Relaxed structures: P4/mmm TiAl(001) on R32 Ni3Se2(10-11)

9 cells of TiAl(001) on 4 of Ni3Se2(10-11), with [010] along [1-10-1]; the film is strained by +0.1% and −1.0% in the plane and +0.7% along its normal. The learned potential PET-MAD placed the film on the substrate, for up to three pairs of terminations. DFT then relaxed up to 6 Å on each side of the interface, with the rest of the substrate held and the rest of the film rigid, and the same atoms of each slab alone.

The interface (27 Al, 36 Ni, 24 Se and 27 Ti atoms), relaxed in r2SCAN+rVV10:
114
Lattice="8.3799 0 0 -0.0966 8.3793 0 0 0 35.84" pbc="T T F"
Se 0.953 0.864 6.619
Se 5.143 0.864 6.619
Se 0.904 5.054 6.619
Se 5.095 5.054 6.619
Ni 0.007 2.937 6.928
Ni 4.197 2.937 6.928
Ni -0.041 7.127 6.928
Ni 4.149 7.127 6.928
Ni 3.053 0.894 7.765
Ni 7.243 0.894 7.765
Ni 3.005 5.084 7.765
Ni 7.194 5.084 7.765
Se 2.983 3.002 8.883
Se 7.173 3.002 8.883
Ni 0.927 4.16 8.858
Ni 5.117 4.16 8.858
Se 2.935 7.192 8.883
Se 7.125 7.192 8.883
Ni 0.879 8.35 8.858
Ni 5.069 8.35 8.858
Se 1.015 1.037 10.908
Se 5.205 1.037 10.908
Ni 4.098 3.101 10.937
Ni 8.288 3.101 10.937
Se 0.967 5.226 10.908
Se 5.157 5.226 10.908
Ni 4.049 7.29 10.937
Ni 8.239 7.29 10.937
Ni 3.093 0.988 11.978
Ni 7.283 0.988 11.978
Ni 3.045 5.178 11.978
Ni 7.235 5.178 11.978
Se 3.032 3.077 13.05
Se 7.228 3.078 13.042
Ni 0.976 4.184 12.956
Ni 5.145 4.17 13.024
Se 2.984 7.24 13.046
Ni 0.915 8.332 13.008
Ni 5.064 8.334 13.046
Se 7.171 7.263 13.062
Ni 0.141 3.137 14.977
Se 1.253 0.996 15.127
Ni 4.104 3.172 15.129
Se 1.06 5.227 15.073
Se 5.214 5.265 15.106
Ni -0.024 7.292 15.092
Se 4.927 0.99 15.172
Ni 7.247 1.049 15.185
Ni 3.988 7.248 15.19
Ni 3.083 5.149 16.273
Ni 7.343 5.188 16.268
Se 7.116 2.805 16.73
Ni 3.14 0.86 16.994
Se 7.35 7.322 17.153
Se 3.111 3.142 17.294
Ni 0.791 3.839 17.334
Ni 5.329 4.139 17.256
Ni 5.791 0.614 17.395
Ni 0.455 1.014 17.381
Se 3 6.979 17.543
Ti 7.194 5.316 19.044
Ti 1.607 5.296 19.143
Ti 7.272 2.492 19.164
Ti 4.396 5.321 19.178
Ti 1.667 2.434 19.272
Ti 4.497 2.449 19.264
Ti 1.532 8.137 19.253
Ti 4.428 8.144 19.291
Ti 7.175 8.171 19.42
Al 3.073 1.106 21.234
Al 0.232 3.923 21.179
Al 3.039 3.919 21.187
Al 5.858 3.928 21.18
Al 0.211 6.663 21.194
Al 2.993 6.691 21.208
Al 5.794 6.665 21.203
Al 0.286 1.153 21.271
Al 5.868 1.157 21.271
Ti 1.662 2.525 23.229
Ti 4.455 2.527 23.226
Ti 1.621 5.304 23.228
Ti 4.422 5.307 23.225
Ti 7.213 5.303 23.241
Ti 1.596 8.091 23.239
Ti 4.383 8.09 23.241
Ti 7.18 8.093 23.207
Ti 7.248 2.536 23.27
Al 0.278 1.119 25.242
Al 3.071 1.119 25.242
Al 5.865 1.119 25.242
Al 0.246 3.912 25.242
Al 3.039 3.912 25.242
Al 5.832 3.912 25.242
Al 0.214 6.705 25.242
Al 3.007 6.705 25.242
Al 5.8 6.705 25.242
Ti 1.658 2.515 27.294
Ti 4.452 2.515 27.294
Ti 7.245 2.515 27.294
Ti 1.626 5.309 27.294
Ti 4.419 5.309 27.294
Ti 7.213 5.309 27.294
Ti 1.594 8.102 27.294
Ti 4.387 8.102 27.294
Ti 7.181 8.102 27.294
Al 0.276 1.12 29.224
Al 3.07 1.12 29.224
Al 5.863 1.12 29.224
Al 0.244 3.913 29.224
Al 3.037 3.913 29.224
Al 5.831 3.913 29.224
Al 0.212 6.706 29.224
Al 3.005 6.706 29.224
Al 5.798 6.706 29.224

The strained slab of P4/mmm TiAl(001) alone (27 Al and 27 Ti atoms), relaxed in r2SCAN+rVV10:
54
Lattice="8.3799 0 0 -0.0966 8.3793 0 0 0 23.04" pbc="T T F"
Ti 1.685 2.481 6.533
Ti 4.478 2.481 6.533
Ti 7.27 2.481 6.533
Ti 1.652 5.274 6.533
Ti 4.446 5.274 6.533
Ti 7.238 5.274 6.533
Ti 1.62 8.067 6.533
Ti 4.414 8.067 6.533
Ti 7.206 8.067 6.533
Al 0.304 1.084 8.475
Al 3.097 1.084 8.475
Al 5.89 1.084 8.475
Al 0.272 3.877 8.475
Al 3.065 3.877 8.475
Al 5.858 3.877 8.475
Al 0.239 6.67 8.475
Al 3.033 6.67 8.475
Al 5.826 6.67 8.475
Ti 1.685 2.481 10.52
Ti 4.478 2.481 10.52
Ti 7.271 2.481 10.52
Ti 1.652 5.274 10.52
Ti 4.446 5.274 10.52
Ti 7.239 5.274 10.52
Ti 1.62 8.067 10.52
Ti 4.413 8.067 10.52
Ti 7.207 8.067 10.52
Al 0.305 1.084 12.521
Al 3.098 1.084 12.521
Al 5.891 1.084 12.521
Al 0.273 3.877 12.521
Al 3.066 3.877 12.521
Al 5.859 3.877 12.521
Al 0.24 6.67 12.521
Al 3.034 6.67 12.521
Al 5.827 6.67 12.521
Ti 1.685 2.481 14.573
Ti 4.478 2.481 14.573
Ti 7.272 2.481 14.573
Ti 1.653 5.274 14.573
Ti 4.446 5.274 14.573
Ti 7.24 5.274 14.573
Ti 1.621 8.067 14.573
Ti 4.414 8.067 14.573
Ti 7.207 8.067 14.573
Al 0.303 1.085 16.502
Al 3.096 1.085 16.502
Al 5.89 1.085 16.502
Al 0.271 3.878 16.502
Al 3.064 3.878 16.502
Al 5.857 3.878 16.502
Al 0.239 6.671 16.502
Al 3.032 6.671 16.502
Al 5.825 6.671 16.502

The interface (27 Al, 36 Ni, 24 Se and 27 Ti atoms), relaxed in r2SCAN+rVV10:
114
Lattice="8.3799 0 0 -0.0966 8.3793 0 0 0 35.84" pbc="T T F"
Se 0.953 0.864 6.515
Se 5.143 0.864 6.515
Se 0.904 5.054 6.515
Se 5.095 5.054 6.515
Ni 0.007 2.937 6.825
Ni 4.197 2.937 6.825
Ni -0.041 7.127 6.825
Ni 4.149 7.127 6.825
Ni 3.053 0.894 7.661
Ni 7.243 0.894 7.661
Ni 3.005 5.084 7.661
Ni 7.194 5.084 7.661
Se 2.983 3.002 8.78
Se 7.173 3.002 8.78
Ni 0.927 4.16 8.755
Ni 5.117 4.16 8.755
Se 2.935 7.192 8.78
Se 7.125 7.192 8.78
Ni 0.879 8.35 8.755
Ni 5.069 8.35 8.755
Se 1.015 1.037 10.805
Se 5.205 1.037 10.805
Ni 4.098 3.101 10.833
Ni 8.288 3.101 10.833
Se 0.967 5.226 10.805
Se 5.157 5.226 10.805
Ni 4.049 7.29 10.833
Ni 8.239 7.29 10.833
Ni 3.093 0.988 11.875
Ni 7.283 0.988 11.875
Ni 3.045 5.178 11.875
Ni 7.235 5.178 11.875
Ni 1.009 0.002 12.941
Se 7.207 3.041 12.942
Ni 0.949 4.111 12.853
Ni 5.133 4.124 12.88
Se 7.171 7.293 12.943
Ni 5.193 0.001 12.96
Se 3.04 3.041 12.964
Se 3.005 7.297 12.965
Se 0.988 5.27 14.817
Se 5.192 5.247 14.903
Ni 4.192 3.078 15.039
Ni 8.332 3.063 14.958
Ni 8.284 7.356 14.982
Se 1.08 1.031 15.131
Ni 4.142 7.341 15.07
Se 5.276 1.019 15.166
Ni 3.086 5.176 15.862
Ni 7.281 5.19 15.873
Ni 3.226 0.97 16.459
Ni 7.225 0.998 16.546
Ni 1.009 4.194 16.938
Se 3.08 3.196 17.089
Se 7.313 3.238 17.111
Se 2.926 7.108 17.058
Se 7.248 7.13 17.094
Ni 5.201 4.313 17.18
Ni 0.909 8.25 17.25
Ni 5.09 8.174 17.847
Al 3.709 1.162 19.21
Al 6.546 1.18 19.24
Al 0.921 1.123 19.291
Al 0.878 3.96 19.311
Al 0.827 6.777 19.271
Al 3.77 3.959 19.378
Al 6.421 3.971 19.414
Al 3.699 6.715 19.386
Al 6.405 6.707 19.425
Ti 2.317 2.521 21.239
Ti 2.272 5.353 21.241
Ti 5.027 8.145 21.246
Ti 5.1 2.529 21.318
Ti 7.887 2.526 21.273
Ti 7.85 5.359 21.276
Ti 2.241 8.136 21.347
Ti 5.053 5.341 21.375
Ti 7.822 8.148 21.377
Al 0.929 1.16 23.34
Al 3.714 1.151 23.336
Al 6.506 1.153 23.341
Al 0.894 3.943 23.317
Al 3.667 3.933 23.332
Al 6.487 3.937 23.337
Al 0.86 6.728 23.338
Al 3.644 6.74 23.334
Al 6.443 6.741 23.342
Ti 2.302 2.546 25.327
Ti 5.095 2.546 25.327
Ti 7.889 2.546 25.327
Ti 2.27 5.339 25.327
Ti 5.063 5.339 25.327
Ti 7.856 5.339 25.327
Ti 2.238 8.132 25.327
Ti 5.031 8.132 25.327
Ti 7.824 8.132 25.327
Al 0.922 1.152 27.354
Al 3.715 1.152 27.354
Al 6.508 1.152 27.354
Al 0.889 3.945 27.354
Al 3.683 3.945 27.354
Al 6.476 3.945 27.354
Al 0.857 6.738 27.354
Al 3.651 6.738 27.354
Al 6.444 6.738 27.354
Ti 2.299 2.545 29.287
Ti 5.092 2.545 29.287
Ti 7.885 2.545 29.287
Ti 2.266 5.338 29.287
Ti 5.06 5.338 29.287
Ti 7.853 5.338 29.287
Ti 2.234 8.131 29.287
Ti 5.028 8.131 29.287
Ti 7.821 8.131 29.287

The strained slab of P4/mmm TiAl(001) alone (27 Al and 27 Ti atoms), relaxed in r2SCAN+rVV10:
54
Lattice="8.3799 0 0 -0.0966 8.3793 0 0 0 23.04" pbc="T T F"
Al 0.924 1.127 6.569
Al 3.717 1.127 6.569
Al 6.511 1.127 6.569
Al 0.892 3.92 6.569
Al 3.685 3.92 6.569
Al 6.478 3.92 6.569
Al 0.86 6.713 6.569
Al 3.653 6.713 6.569
Al 6.446 6.713 6.569
Ti 2.304 2.524 8.477
Ti 5.098 2.524 8.477
Ti 7.891 2.524 8.477
Ti 2.272 5.317 8.477
Ti 5.066 5.317 8.477
Ti 7.859 5.317 8.477
Ti 2.24 8.11 8.477
Ti 5.033 8.11 8.477
Ti 7.827 8.11 8.477
Al 0.924 1.127 10.535
Al 3.717 1.127 10.535
Al 6.511 1.127 10.535
Al 0.892 3.92 10.535
Al 3.685 3.92 10.535
Al 6.479 3.92 10.535
Al 0.86 6.713 10.535
Al 3.653 6.713 10.535
Al 6.446 6.713 10.535
Ti 2.305 2.523 12.539
Ti 5.098 2.523 12.539
Ti 7.891 2.523 12.539
Ti 2.273 5.317 12.539
Ti 5.066 5.317 12.539
Ti 7.859 5.317 12.539
Ti 2.24 8.11 12.539
Ti 5.034 8.11 12.539
Ti 7.827 8.11 12.539
Al 0.924 1.129 14.566
Al 3.718 1.129 14.566
Al 6.511 1.129 14.566
Al 0.892 3.923 14.566
Al 3.686 3.923 14.566
Al 6.479 3.923 14.566
Al 0.86 6.716 14.566
Al 3.653 6.716 14.566
Al 6.447 6.716 14.566
Ti 2.301 2.522 16.499
Ti 5.095 2.522 16.499
Ti 7.888 2.522 16.499
Ti 2.269 5.315 16.499
Ti 5.063 5.315 16.499
Ti 7.856 5.315 16.499
Ti 2.237 8.108 16.499
Ti 5.03 8.108 16.499
Ti 7.824 8.108 16.499
